Relaxed surfaces of ScNbO4 (C2/m)

Miller indices refer to the conventional cell with roughly a = 13.0 Å, b = 3.8 Å, c = 6.8 Å, beta = 107.5°. A slab's termination, or an adsorbate's site, needn't be the most stable one. Unless it was free, the lattice is the bulk crystal's, which may come from another functional.

A (001) slab with OH added as an adsorbate (1 H, 8 Nb, 33 O and 8 Sc atoms, net moment 1 μB), relaxed in r2SCAN with the first 24 atoms held:
50
Lattice="1.9503 6.4354 0 -7.8013 0 0 0 0 26.2444" pbc="T T F"
O -3.901 0.139 6.169
O 0 0.139 6.169
O -3.901 3.924 6.292
O 0 3.924 6.292
O -5.851 2.288 6.51
O -1.95 2.288 6.51
Sc -5.851 4.554 6.614
Sc -1.95 4.554 6.614
Nb -3.901 1.883 6.796
Nb 0 1.883 6.796
O -3.901 1.747 8.589
O 0 1.747 8.589
O -5.851 4.674 8.616
O -1.95 4.674 8.616
Nb -5.851 4.567 10.423
Nb -1.95 4.567 10.423
Sc -3.901 1.942 10.587
Sc 0 1.942 10.587
O -3.901 4.157 10.566
O 0 4.157 10.566
O -5.851 2.507 10.926
O -1.95 2.507 10.926
O -5.851 6.359 10.994
O -1.95 6.359 10.994
O -1.949 4.492 12.741
O -3.899 1.908 12.811
O 0 1.908 12.829
O -5.854 4.494 12.762
Sc -5.852 2.476 13.148
Sc -1.948 2.472 13.148
O -5.848 0.258 13.186
O -1.955 0.264 13.195
Nb -1.952 6.283 13.308
Nb -5.851 6.28 13.361
O -5.817 2.662 15.147
O -1.957 6.159 15.12
O -1.943 2.711 15.152
O -5.851 6.172 15.156
Nb -5.829 2.506 16.933
Nb -1.92 2.548 16.935
Sc -1.98 6.276 17.098
O -3.862 2.099 17.211
O 0.01 2.123 17.197
Sc -5.794 6.264 17.245
O -1.956 0.441 17.369
O -5.816 0.482 17.46
O -5.802 4.222 17.588
O -1.93 4.274 17.59
O -0.783 0.131 19.204
H 0.668 5.776 19.458

A (001) slab with OH added as an adsorbate (1 H, 8 Nb, 33 O and 8 Sc atoms, net moment 1 μB), relaxed in r2SCAN with the first 24 atoms held:
50
Lattice="1.9503 6.4354 0 -7.8013 0 0 0 0 26.2444" pbc="T T F"
O -3.901 0.139 6.169
O 0 0.139 6.169
O -3.901 3.924 6.292
O 0 3.924 6.292
O -5.851 2.288 6.51
O -1.95 2.288 6.51
Sc -5.851 4.554 6.614
Sc -1.95 4.554 6.614
Nb -3.901 1.883 6.796
Nb 0 1.883 6.796
O -3.901 1.747 8.589
O 0 1.747 8.589
O -5.851 4.674 8.616
O -1.95 4.674 8.616
Nb -5.851 4.567 10.423
Nb -1.95 4.567 10.423
Sc -3.901 1.942 10.587
Sc 0 1.942 10.587
O -3.901 4.157 10.566
O 0 4.157 10.566
O -5.851 2.507 10.926
O -1.95 2.507 10.926
O -5.851 6.359 10.994
O -1.95 6.359 10.994
O -1.952 4.492 12.741
O -3.903 1.912 12.824
O 0.003 1.913 12.817
O -5.849 4.49 12.752
Sc -1.95 2.475 13.148
O -5.849 0.258 13.187
O -1.951 0.263 13.155
Sc -5.851 2.479 13.198
Nb -5.852 6.288 13.303
Nb -1.949 6.284 13.312
O -1.937 2.676 15.147
O -5.876 6.187 15.109
O -1.92 6.153 15.119
O -5.861 2.63 15.202
Nb -1.937 2.522 16.936
Nb -5.812 2.455 17.017
Sc -1.925 6.261 17.113
Sc -5.858 6.351 17.09
O -3.878 2.109 17.202
O -0.005 2.097 17.219
O -5.83 0.442 17.396
O -1.953 0.486 17.456
O -5.874 4.335 17.462
O -1.917 4.257 17.591
O -5.856 2.957 19.161
H -6.731 3.296 19.399

A (001) slab with OH added as an adsorbate (1 H, 8 Nb, 33 O and 8 Sc atoms, net moment 1 μB), relaxed in r2SCAN with the first 24 atoms held:
50
Lattice="1.9503 6.4354 0 -7.8013 0 0 0 0 26.2444" pbc="T T F"
O -3.901 0.139 6.169
O 0 0.139 6.169
O -3.901 3.924 6.292
O 0 3.924 6.292
O -5.851 2.288 6.51
O -1.95 2.288 6.51
Sc -5.851 4.554 6.614
Sc -1.95 4.554 6.614
Nb -3.901 1.883 6.796
Nb 0 1.883 6.796
O -3.901 1.747 8.589
O 0 1.747 8.589
O -5.851 4.674 8.616
O -1.95 4.674 8.616
Nb -5.851 4.567 10.423
Nb -1.95 4.567 10.423
Sc -3.901 1.942 10.587
Sc 0 1.942 10.587
O -3.901 4.157 10.566
O 0 4.157 10.566
O -5.851 2.507 10.926
O -1.95 2.507 10.926
O -5.851 6.359 10.994
O -1.95 6.359 10.994
O -1.956 4.491 12.737
O -3.903 1.916 12.837
O 0.004 1.911 12.808
O -5.848 4.491 12.754
O -1.955 0.266 13.15
Sc -1.945 2.474 13.137
O -5.85 0.258 13.195
Sc -5.855 2.48 13.204
Nb -5.854 6.288 13.307
Nb -1.949 6.281 13.312
O -1.825 2.699 15.14
O -1.917 6.133 15.117
O -5.9 6.201 15.111
O -5.916 2.653 15.202
Nb -1.906 2.541 16.923
O -3.895 2.142 16.96
Nb -5.908 2.546 17.021
Sc -5.875 6.305 17.104
Sc -1.983 6.286 17.107
O -5.874 0.449 17.342
O -0.015 2.138 17.329
O -1.988 0.533 17.442
O -5.923 4.336 17.534
O -2.014 4.264 17.603
O -4.746 2.299 18.934
H -4.354 3.173 19.091

A (001) slab with OH added as an adsorbate (1 H, 8 Nb, 33 O and 8 Sc atoms, net moment 1 μB), relaxed in HSE06+D4 with the first 24 atoms held:
50
Lattice="1.9503 6.4354 0 -7.8013 0 0 0 0 26.2444" pbc="T T F"
O -3.901 0.139 6.169
O 0 0.139 6.169
O -3.901 3.924 6.292
O 0 3.924 6.292
O -5.851 2.288 6.51
O -1.95 2.288 6.51
Sc -5.851 4.554 6.614
Sc -1.95 4.554 6.614
Nb -3.901 1.883 6.796
Nb 0 1.883 6.796
O -3.901 1.747 8.589
O 0 1.747 8.589
O -5.851 4.674 8.616
O -1.95 4.674 8.616
Nb -5.851 4.567 10.423
Nb -1.95 4.567 10.423
Sc -3.901 1.942 10.587
Sc 0 1.942 10.587
O -3.901 4.157 10.566
O 0 4.157 10.566
O -5.851 2.507 10.926
O -1.95 2.507 10.926
O -5.851 6.359 10.994
O -1.95 6.359 10.994
O -5.85 4.495 12.719
O -1.952 4.497 12.71
O -3.904 1.907 12.8
O 0.002 1.908 12.793
O -1.952 0.266 13.125
Sc -1.951 2.471 13.116
O -5.849 0.26 13.154
Sc -5.852 2.475 13.167
Nb -5.853 6.289 13.258
Nb -1.95 6.286 13.267
O -5.875 6.193 15.048
O -1.942 2.691 15.103
O -1.923 6.16 15.058
O -5.861 2.64 15.159
Nb -1.933 2.543 16.874
Nb -5.803 2.472 16.955
Sc -1.923 6.281 17.041
Sc -5.857 6.383 17.017
O -3.877 2.135 17.137
O -0.007 2.109 17.136
O -5.827 0.472 17.322
O -1.956 0.51 17.377
O -5.868 4.354 17.364
O -1.911 4.271 17.514
O -5.908 3.04 19.058
H 1.012 3.371 19.267

A (001) slab (8 Nb, 32 O and 8 Sc atoms), relaxed in HSE06+D4 with the first 24 atoms held:
48
Lattice="1.9503 6.4354 0 -7.8013 0 0 0 0 26.2444" pbc="T T F"
O -3.901 0.139 6.169
O 0 0.139 6.169
O -3.901 3.924 6.292
O 0 3.924 6.292
O -5.851 2.288 6.51
O -1.95 2.288 6.51
Sc -5.851 4.554 6.614
Sc -1.95 4.554 6.614
Nb -3.901 1.883 6.796
Nb 0 1.883 6.796
O -3.901 1.747 8.589
O 0 1.747 8.589
O -5.851 4.674 8.616
O -1.95 4.674 8.616
Nb -5.851 4.567 10.423
Nb -1.95 4.567 10.423
Sc -3.901 1.942 10.587
Sc 0 1.942 10.587
O -3.901 4.157 10.566
O 0 4.157 10.566
O -5.851 2.507 10.926
O -1.95 2.507 10.926
O -5.851 6.359 10.994
O -1.95 6.359 10.994
O -5.851 4.495 12.719
O -1.95 4.495 12.719
O -3.901 1.903 12.795
O 0 1.903 12.795
O -5.851 0.259 13.146
O -1.95 0.259 13.146
Sc -5.851 2.47 13.127
Sc -1.95 2.47 13.127
Nb -5.851 6.284 13.278
Nb -1.95 6.284 13.278
O -5.851 2.675 15.113
O -1.95 2.675 15.113
O -5.851 6.182 15.068
O -1.95 6.182 15.068
Nb -5.851 2.544 16.889
Nb -1.95 2.544 16.889
Sc -5.851 6.313 17.059
Sc -1.95 6.313 17.059
O -3.901 2.138 17.163
O 0 2.138 17.163
O -5.851 0.51 17.376
O -1.95 0.51 17.376
O -5.851 4.283 17.495
O -1.951 4.283 17.495

A (001) slab with OH added as an adsorbate (1 H, 8 Nb, 33 O and 8 Sc atoms, net moment 1 μB), relaxed in HSE06+D4 with the first 24 atoms held:
50
Lattice="1.9503 6.4354 0 -7.8013 0 0 0 0 26.2444" pbc="T T F"
O -3.901 0.139 6.169
O 0 0.139 6.169
O -3.901 3.924 6.292
O 0 3.924 6.292
O -5.851 2.288 6.51
O -1.95 2.288 6.51
Sc -5.851 4.554 6.614
Sc -1.95 4.554 6.614
Nb -3.901 1.883 6.796
Nb 0 1.883 6.796
O -3.901 1.747 8.589
O 0 1.747 8.589
O -5.851 4.674 8.616
O -1.95 4.674 8.616
Nb -5.851 4.567 10.423
Nb -1.95 4.567 10.423
Sc -3.901 1.942 10.587
Sc 0 1.942 10.587
O -3.901 4.157 10.566
O 0 4.157 10.566
O -5.851 2.507 10.926
O -1.95 2.507 10.926
O -5.851 6.359 10.994
O -1.95 6.359 10.994
O -5.849 4.494 12.711
O -1.953 4.495 12.728
O -3.901 1.902 12.804
O 0.001 1.902 12.788
O -1.948 0.258 13.149
Sc -5.849 2.467 13.118
Sc -1.951 2.471 13.117
O -5.856 0.264 13.161
Nb -5.853 6.284 13.264
Nb -1.949 6.28 13.31
O -5.85 2.717 15.11
O -1.918 2.67 15.102
O -5.861 6.167 15.059
O -1.947 6.177 15.089
Nb -1.934 2.523 16.872
Nb -5.828 2.565 16.876
Sc -5.882 6.3 17.028
O -3.896 2.145 17.123
O 0.034 2.115 17.145
Sc -1.896 6.285 17.16
O -5.858 0.465 17.302
O -1.922 0.506 17.378
O -1.904 4.237 17.502
O -5.839 4.289 17.507
O -4.713 0.147 19.117
H -3.264 5.79 19.35
